Relaxed point defects in YAl3N4 (Cm)

Each is one defect in a periodic cell, named by the atoms that it adds and removes. Nearby atoms may have rearranged, and its site needn't be the most stable one. Unless it was free, the lattice is the bulk crystal's, which may come from another functional.

One interstitial Se atom (Al24N32SeY8), relaxed in r2SCAN with the lattice free:
65
Lattice="2.7304 -6.6389 -5.0638 -2.6756 -6.5651 4.9971 -17.4654 0.1232 9.9502" pbc="T T T"
Al 1.357 -8.297 -2.587
N -2.072 -6.583 -1.157
Al -2.788 -8.391 -0.504
Al -2.816 -4.793 -0.48
Y 0.027 -9.902 -0.06
Y -0.087 -6.573 -0.051
Y -0.03 -3.291 -0.085
N -5.791 -6.573 1.23
N -3.004 -11.489 1.433
N -3.084 -8.262 1.424
N -3.095 -4.876 1.45
N -3.093 -1.644 1.483
Al -4.107 -9.866 1.977
Al -4.073 -6.562 2.04
Al -4.13 -3.264 2.041
Al -7.23 -9.788 2.382
Al -1.312 -8.242 2.355
Al -7.288 -6.539 2.377
Al -1.306 -4.898 2.391
Al -7.295 -3.287 2.432
N -6.997 -11.399 3.444
N -7.14 -8.172 3.393
N -7.194 -4.929 3.431
N -7.018 -1.702 3.479
N -10.618 -8.172 3.729
N -10.75 -4.905 3.802
N -4.626 -9.798 3.853
N -4.582 -6.541 3.918
N -4.622 -3.311 3.919
Al -11.661 -6.604 4.041
Al -5.497 -8.158 4.407
Al -5.532 -4.936 4.423
Y -8.744 -1.539 4.841
Y -8.707 -11.491 4.86
Y -8.727 -8.162 4.944
Y -14.596 -6.504 4.955
Y -8.832 -4.917 4.984
N -12.373 -7.032 5.712
N -14.726 -8.248 6.209
N -8.541 -3.19 6.238
N -8.513 -9.858 6.252
N -8.266 -6.538 6.259
N -14.555 -4.805 6.301
N -11.859 -3.047 6.423
N -11.832 -9.83 6.464
Al -12.812 -11.454 6.945
Al -13.013 -8.325 6.925
Se -11.357 -6.063 6.928
Al -6.603 -6.526 6.986
Al -12.825 -1.462 6.954
Al -13.024 -4.402 7.203
Al -16.05 -4.801 7.393
Al -9.168 -6.538 7.846
N -15.91 -9.828 8.341
N -15.965 -6.483 8.354
N -15.903 -3.13 8.364
N -13.435 -8.131 8.821
N -13.495 -4.703 9.007
Al -14.296 -9.79 9.362
Al -14.321 -6.447 9.381
Al -14.332 -3.075 9.494
N -17.245 -8.1 11.201
N -17.257 -4.804 11.222
N -14.517 -6.426 11.418
N -18.71 -6.459 13.16
